Relaxed crystal structures

Sb4Te3 (R-3m), relaxed in r2SCAN+rVV10:
{"group": "R-3m", "cell": {"a": 4.304, "c": 42.137}, "sites": [["Sb", "6c", 0, 0, 0.1485], ["Sb", "6c", 0, 0, 0.2868], ["Te", "3a", 0, 0, 0], ["Te", "6c", 0, 0, 0.4201]]}

Sb2Te3 (R-3m), relaxed in PBEsol:
{"group": "R-3m", "cell": {"a": 4.269, "c": 29.928}, "sites": [["Sb", "6c", 0, 0, 0.3987], ["Te", "3a", 0, 0, 0], ["Te", "6c", 0, 0, 0.789]]}

InSbTe (R-3m), relaxed in r2SCAN+rVV10:
{"group": "R-3m", "cell": {"a": 4.308, "c": 38.681}, "sites": [["In", "6c", 0, 0, 0.0359], ["Sb", "6c", 0, 0, 0.1863], ["Te", "6c", 0, 0, 0.405]]}

GaSbTe (R-3m), relaxed in r2SCAN+rVV10:
{"group": "R-3m", "cell": {"a": 4.118, "c": 39.25}, "sites": [["Ga", "6c", 0, 0, 0.0308], ["Sb", "6c", 0, 0, 0.187], ["Te", "6c", 0, 0, 0.3955]]}

InSbTe (P-3m1), relaxed in r2SCAN+rVV10:
{"group": "P-3m1", "cell": {"a": 4.248, "c": 13.575}, "sites": [["In", "2c", 0, 0, 0.1022], ["Sb", "2d", "1/3", "2/3", 0.5575], ["Te", "2d", "1/3", "2/3", 0.2066]]}

InSbTe (R-3m), relaxed in r2SCAN+rVV10:
{"group": "R-3m", "cell": {"a": 4.26, "c": 40.228}, "sites": [["In", "6c", 0, 0, 0.0345], ["Sb", "6c", 0, 0, 0.1474], ["Te", "6c", 0, 0, 0.403]]}

MgSb4Te4 (P-3m1), relaxed in r2SCAN+rVV10:
{"group": "P-3m1", "cell": {"a": 4.289, "c": 17.551}, "sites": [["Mg", "1a", 0, 0, 0], ["Te", "2d", "1/3", "2/3", 0.0932], ["Sb", "2d", "2/3", "1/3", 0.209], ["Te", "2c", 0, 0, 0.3041], ["Sb", "2d", "1/3", "2/3", 0.4564]]}

CaSb4Te4 (P-3m1), relaxed in r2SCAN+rVV10:
{"group": "P-3m1", "cell": {"a": 4.337, "c": 17.895}, "sites": [["Ca", "1a", 0, 0, 0], ["Te", "2d", "1/3", "2/3", 0.1063], ["Sb", "2d", "2/3", "1/3", 0.2182], ["Te", "2c", 0, 0, 0.3105], ["Sb", "2d", "1/3", "2/3", 0.4578]]}

MgSb4Te4 (R-3m), relaxed in r2SCAN+rVV10:
{"group": "R-3m", "cell": {"a": 4.242, "c": 55.211}, "sites": [["Mg", "3a", 0, 0, 0], ["Te", "6c", 0, 0, 0.3034], ["Sb", "6c", 0, 0, 0.4004], ["Te", "6c", 0, 0, 0.0977], ["Sb", "6c", 0, 0, 0.1809]]}

MgSb4Te4 (P-3m1), relaxed in r2SCAN+rVV10:
{"group": "P-3m1", "cell": {"a": 4.29, "c": 35.121}, "sites": [["Te", "2d", "1/3", "2/3", 0.0435], ["Sb", "2c", 0, 0, 0.0908], ["Te", "2d", "2/3", "1/3", 0.1487], ["Mg", "2d", "1/3", "2/3", 0.1952], ["Te", "2c", 0, 0, 0.2419], ["Sb", "2d", "2/3", "1/3", 0.2997], ["Te", "2d", "1/3", "2/3", 0.3473], ["Sb", "2c", 0, 0, 0.4232], ["Sb", "2d", "2/3", "1/3", 0.4666]]}

MgSb4Te4 (R3m), relaxed in r2SCAN+rVV10:
{"group": "R3m", "cell": {"a": 4.361, "c": 52.9}, "sites": [["Mg", "3a", 0, 0, 0], ["Te", "3a", 0, 0, 0.0513], ["Sb", "3a", 0, 0, 0.4182], ["Te", "3a", 0, 0, 0.7841], ["Sb", "3a", 0, 0, 0.1626], ["Sb", "3a", 0, 0, 0.5244], ["Te", "3a", 0, 0, 0.9039], ["Sb", "3a", 0, 0, 0.2674], ["Te", "3a", 0, 0, 0.6433]]}
